Relaxed structures: P63/mmc MnSb(10-11) on P4/nmm PrOBr(001)

3 cells of MnSb(10-11) on 5 of PrOBr(001), with [01-1-1] along [120]; the film is strained by +4.8% and −4.3% in the plane and −0.3% along its normal. The learned potential PET-MAD placed the film on the substrate, for up to three pairs of terminations. DFT then relaxed up to 6 Å on each side of the interface, with the rest of the substrate held and the rest of the film rigid, and the same atoms of each slab alone.

The interface (30 Br, 24 Mn, 30 O, 30 Pr and 24 Sb atoms), relaxed in r2SCAN+rVV10:
138
Lattice="4.1023 8.2046 0 -8.2046 4.1023 0 0 0 46.08" pbc="T T F"
Br -6.153 4.104 6.598
Br -2.051 4.104 6.598
Br 2.051 4.104 6.598
Br -2.051 8.207 6.598
Br 2.051 8.207 6.598
Pr -4.098 2.05 8.201
Pr 0.004 2.05 8.201
Pr -4.098 6.153 8.201
Pr 0.004 6.153 8.201
Pr -4.098 10.255 8.201
O -2.046 2.052 9.414
O -8.198 4.104 9.416
O -4.095 4.104 9.416
O 0.007 4.104 9.416
O -6.149 6.154 9.414
O -2.046 6.154 9.414
O 2.056 6.154 9.414
O -4.095 8.206 9.416
O 0.007 8.206 9.416
O -2.046 10.256 9.414
Pr -6.154 4.105 10.634
Pr -2.051 4.105 10.634
Pr 2.051 4.105 10.634
Pr -2.051 8.207 10.634
Pr 2.051 8.207 10.634
Br -4.102 2.051 12.143
Br 0 2.051 12.143
Br -4.102 6.153 12.143
Br 0 6.153 12.143
Br -4.102 10.256 12.143
Br -6.153 4.102 14.155
Br -2.051 4.102 14.155
Br 2.051 4.102 14.155
Br -2.051 8.205 14.155
Br 2.051 8.205 14.155
Pr -4.102 2.051 15.647
Pr 0 2.051 15.647
Pr -4.102 6.153 15.647
Pr 0 6.153 15.647
Pr -4.102 10.256 15.647
O 0 0 16.832
O -2.051 2.051 16.832
O -4.102 4.102 16.832
O 0 4.102 16.832
O -6.153 6.153 16.832
O -2.051 6.153 16.832
O 2.051 6.153 16.832
O -4.102 8.205 16.832
O 0 8.205 16.832
O -2.051 10.256 16.832
Pr -6.153 4.102 18.018
Pr -2.051 4.102 18.018
Pr 2.051 4.102 18.018
Pr -2.051 8.205 18.018
Pr 2.051 8.205 18.018
Br -4.102 2.051 19.51
Br 0 2.051 19.51
Br -4.102 6.153 19.51
Br 0 6.153 19.51
Br -4.102 10.256 19.51
Br -6.153 4.102 21.522
Br -2.051 4.102 21.522
Br 2.051 4.102 21.522
Br -2.051 8.205 21.522
Br 2.051 8.205 21.522
Pr -4.1 2.055 23.027
Pr -0.01 2.058 23.011
Pr -4.103 6.146 23.014
Pr -0.007 6.172 23.034
Pr -4.109 10.248 23.008
O -2.054 2.058 24.22
O -4.102 4.107 24.228
O -0.011 4.116 24.201
O -6.161 6.156 24.188
O -2.06 6.154 24.236
O 2.046 6.155 24.199
O -4.105 8.193 24.195
O -0.004 8.218 24.236
O 4.094 8.203 24.181
O -2.053 10.254 24.2
Pr -6.187 4.109 25.376
Pr -2.035 4.095 25.405
Pr 2.041 4.106 25.378
Pr -2.071 8.213 25.398
Pr 2.073 8.197 25.409
Br 0.033 2.063 26.944
Br -4.083 10.208 26.918
Br -4.145 2.116 26.961
Br -4.184 6.16 26.981
Br 0.019 6.199 26.998
Mn 1.79 7.349 29.256
Mn -3.685 3.174 29.368
Mn -4.967 7.253 29.38
Sb -1.38 3.982 30.317
Sb -2.673 8.076 30.336
Sb -4.12 12.169 30.382
Mn 0.856 2.442 30.72
Sb 1.848 5.032 30.694
Sb -5.049 4.992 30.82
Mn -0.487 6.51 30.771
Sb 0.442 9.104 30.825
Mn -1.879 10.631 30.764
Mn -1.352 1.702 32.113
Mn -2.723 5.784 32.117
Mn -4.091 9.863 32.113
Sb 0.91 2.415 33.503
Sb -0.456 6.521 33.523
Sb -1.83 10.615 33.52
Mn -4.96 5.02 33.614
Mn 1.876 5.021 33.572
Mn 0.514 9.126 33.621
Sb -2.627 3.527 33.88
Sb -3.994 7.623 33.881
Sb 2.848 7.625 33.869
Mn -7.173 4.277 35.171
Mn -0.336 4.277 35.171
Mn -1.703 8.379 35.171
Sb -4.923 5.027 36.432
Sb 1.914 5.027 36.432
Sb 0.547 9.129 36.432
Mn -2.558 3.535 36.684
Mn -3.926 7.638 36.684
Mn 2.911 7.638 36.684
Sb -0.194 2.045 36.937
Sb -1.562 6.147 36.937
Sb -2.929 10.249 36.937
Mn -4.781 2.795 38.198
Mn -6.149 6.897 38.198
Mn 0.688 6.897 38.198
Sb -2.531 3.545 39.46
Sb -3.899 7.647 39.46
Sb 2.938 7.647 39.46
Mn -0.167 2.054 39.712
Mn -1.534 6.156 39.712
Mn -2.902 10.258 39.712
Sb -6.007 4.665 39.965
Sb 0.83 4.665 39.965
Sb -0.538 8.767 39.965

The strained slab of P63/mmc MnSb(10-11) alone (24 Mn and 24 Sb atoms), relaxed in r2SCAN+rVV10:
48
Lattice="4.1023 8.2046 0 -8.2046 4.1023 0 0 0 24" pbc="T T F"
Mn -3.562 3.651 6.821
Mn -4.929 7.753 6.821
Mn 1.908 7.753 6.821
Sb 0.098 0.312 7.81
Sb -1.269 4.415 7.81
Sb -2.637 8.517 7.81
Mn 0.93 2.869 8.227
Sb -4.964 5.462 8.217
Sb 1.873 5.462 8.217
Mn -0.437 6.971 8.227
Sb 0.505 9.564 8.217
Mn -1.805 11.073 8.227
Mn -1.304 2.124 9.578
Mn -2.672 6.226 9.578
Mn -4.039 10.329 9.578
Sb 0.957 2.878 10.985
Sb -0.411 6.98 10.985
Sb -1.778 11.082 10.985
Mn -4.912 5.48 11.068
Mn 1.925 5.48 11.068
Mn 0.558 9.582 11.068
Sb -2.584 3.977 11.34
Sb -3.951 8.079 11.34
Sb 2.886 8.079 11.34
Mn -7.132 4.74 12.631
Mn -0.295 4.74 12.631
Mn -1.662 8.842 12.631
Sb -4.882 5.49 13.892
Sb 1.955 5.49 13.892
Sb 0.588 9.592 13.892
Mn -2.517 3.999 14.145
Mn -3.885 8.101 14.145
Mn 2.952 8.101 14.145
Sb -0.153 2.508 14.397
Sb -1.521 6.61 14.397
Sb -2.888 10.712 14.397
Mn -4.74 3.258 15.659
Mn -6.108 7.36 15.659
Mn 0.729 7.36 15.659
Sb -2.49 4.008 16.92
Sb -3.858 8.11 16.92
Sb 2.979 8.11 16.92
Mn -0.126 2.517 17.172
Mn -1.493 6.619 17.172
Mn -2.861 10.721 17.172
Sb -5.966 5.128 17.425
Sb 0.871 5.128 17.425
Sb -0.497 9.23 17.425

The interface (30 Br, 24 Mn, 30 O, 30 Pr and 24 Sb atoms), relaxed in r2SCAN+rVV10:
138
Lattice="4.1023 8.2046 0 -8.2046 4.1023 0 0 0 48" pbc="T T F"
Br -6.153 4.104 7.085
Br -2.051 4.104 7.085
Br 2.051 4.104 7.085
Br -2.051 8.207 7.085
Br 2.051 8.207 7.085
Pr -4.098 2.05 8.689
Pr 0.004 2.05 8.689
Pr -4.098 6.153 8.689
Pr 0.004 6.153 8.689
Pr -4.098 10.255 8.689
O -2.046 2.052 9.902
O -8.198 4.104 9.904
O -4.095 4.104 9.904
O 0.007 4.104 9.904
O -6.149 6.154 9.902
O -2.046 6.154 9.902
O 2.056 6.154 9.902
O -4.095 8.206 9.904
O 0.007 8.206 9.904
O -2.046 10.256 9.902
Pr -6.154 4.105 11.121
Pr -2.051 4.105 11.121
Pr 2.051 4.105 11.121
Pr -2.051 8.207 11.121
Pr 2.051 8.207 11.121
Br -4.102 2.051 12.63
Br 0 2.051 12.63
Br -4.102 6.153 12.63
Br 0 6.153 12.63
Br -4.102 10.256 12.63
Br -6.153 4.102 14.643
Br -2.051 4.102 14.643
Br 2.051 4.102 14.643
Br -2.051 8.205 14.643
Br 2.051 8.205 14.643
Pr -4.102 2.051 16.135
Pr 0 2.051 16.135
Pr -4.102 6.153 16.135
Pr 0 6.153 16.135
Pr -4.102 10.256 16.135
O 0 0 17.32
O -2.051 2.051 17.32
O -4.102 4.102 17.32
O 0 4.102 17.32
O -6.153 6.153 17.32
O -2.051 6.153 17.32
O 2.051 6.153 17.32
O -4.102 8.205 17.32
O 0 8.205 17.32
O -2.051 10.256 17.32
Pr -6.153 4.102 18.506
Pr -2.051 4.102 18.506
Pr 2.051 4.102 18.506
Pr -2.051 8.205 18.506
Pr 2.051 8.205 18.506
Br -4.102 2.051 19.997
Br 0 2.051 19.997
Br -4.102 6.153 19.997
Br 0 6.153 19.997
Br -4.102 10.256 19.997
Br -6.153 4.102 22.01
Br -2.051 4.102 22.01
Br 2.051 4.102 22.01
Br -2.051 8.205 22.01
Br 2.051 8.205 22.01
Pr -0.003 2.058 23.506
Pr -4.093 6.151 23.501
Pr -0.005 6.153 23.513
Pr 0.003 10.248 23.511
Pr -4.102 10.256 23.503
O -0.003 0.004 24.684
O -2.048 2.052 24.71
O -4.093 4.098 24.683
O -0.005 4.107 24.715
O -6.151 6.154 24.674
O -2.046 6.153 24.713
O 2.043 6.155 24.693
O -4.098 8.201 24.679
O -0.001 8.2 24.715
O -2.05 10.251 24.689
Pr -6.148 4.103 25.864
Pr -2.061 4.103 25.898
Pr -6.14 8.197 25.872
Pr -2.063 8.209 25.899
Pr 2.057 8.201 25.879
Br -4.122 6.141 27.409
Br -4.135 10.226 27.388
Br 0.081 2.027 27.452
Br -4.126 2.095 27.453
Br 0.013 6.184 27.518
Sb -1.301 3.766 30.438
Sb -2.446 7.954 30.353
Sb -3.819 11.991 30.53
Mn -0.17 6.283 30.554
Mn 1.1 2.367 30.655
Mn -1.451 10.505 30.743
Sb 2.089 4.845 30.769
Sb -4.907 4.904 30.827
Sb 0.667 8.831 30.846
Mn -2.541 5.687 32.022
Mn -1.154 1.51 32.08
Mn -3.834 9.678 32.055
Sb -0.249 6.368 33.401
Sb 1.111 2.269 33.457
Sb -1.618 10.465 33.498
Mn -4.756 4.874 33.601
Mn 2.077 4.865 33.562
Mn 0.73 8.962 33.607
Sb -2.407 3.392 33.776
Sb -3.778 7.478 33.807
Sb 3.084 7.461 33.788
Mn -0.151 4.134 35.147
Mn -6.985 4.127 35.169
Mn -1.506 8.206 35.159
Sb -4.693 4.884 36.375
Sb 2.144 4.884 36.375
Sb 0.777 8.986 36.375
Mn -2.329 3.393 36.627
Mn -3.696 7.495 36.627
Mn 3.141 7.495 36.627
Sb 0.036 1.902 36.88
Sb -1.332 6.004 36.88
Sb -2.699 10.107 36.88
Mn -4.551 2.652 38.141
Mn -5.919 6.754 38.141
Mn 0.918 6.754 38.141
Sb -2.301 3.402 39.403
Sb -3.669 7.504 39.403
Sb 3.168 7.504 39.403
Mn 0.063 1.911 39.655
Mn -1.304 6.013 39.655
Mn -2.672 10.116 39.655
Sb -5.777 4.522 39.907
Sb 1.06 4.522 39.907
Sb -0.307 8.625 39.907
Mn -2.16 1.17 41.169
Mn -3.527 5.272 41.169
Mn -4.895 9.375 41.169

The strained slab of P63/mmc MnSb(10-11) alone (24 Mn and 24 Sb atoms), relaxed in r2SCAN+rVV10:
48
Lattice="4.1023 8.2046 0 -8.2046 4.1023 0 0 0 24" pbc="T T F"
Sb -1.069 3.73 6.688
Sb -2.436 7.832 6.688
Sb -3.803 11.934 6.688
Sb -4.774 4.773 7.014
Sb 2.063 4.773 7.014
Mn -6.951 6.327 6.992
Mn -0.114 6.327 6.992
Sb 0.695 8.876 7.014
Mn -1.482 10.429 6.992
Mn -1.111 1.437 8.304
Mn -2.479 5.539 8.304
Mn -3.846 9.641 8.304
Sb -7.082 6.284 9.736
Sb -0.245 6.284 9.736
Sb -1.612 10.386 9.736
Mn -4.746 4.783 9.818
Mn 2.091 4.783 9.818
Mn 0.723 8.886 9.818
Sb -2.385 3.291 10.045
Sb -3.753 7.394 10.045
Sb 3.084 7.393 10.045
Mn -6.969 4.042 11.415
Mn -0.132 4.042 11.414
Mn -1.499 8.145 11.415
Sb -4.683 4.804 12.631
Sb 2.154 4.804 12.631
Sb 0.787 8.906 12.631
Mn -2.318 3.313 12.883
Mn -3.686 7.416 12.883
Mn 3.151 7.415 12.883
Sb 0.046 1.822 13.135
Sb -1.322 5.925 13.135
Sb -2.689 10.027 13.135
Mn -4.541 2.572 14.397
Mn -5.909 6.675 14.397
Mn 0.928 6.675 14.397
Sb -2.291 3.322 15.659
Sb -3.659 7.425 15.659
Sb 3.178 7.425 15.659
Mn 0.073 1.831 15.911
Mn -1.294 5.934 15.911
Mn -2.662 10.036 15.911
Sb -5.767 4.443 16.163
Sb 1.07 4.443 16.163
Sb -0.297 8.545 16.163
Mn -2.15 1.09 17.425
Mn -3.517 5.193 17.425
Mn -4.885 9.295 17.425
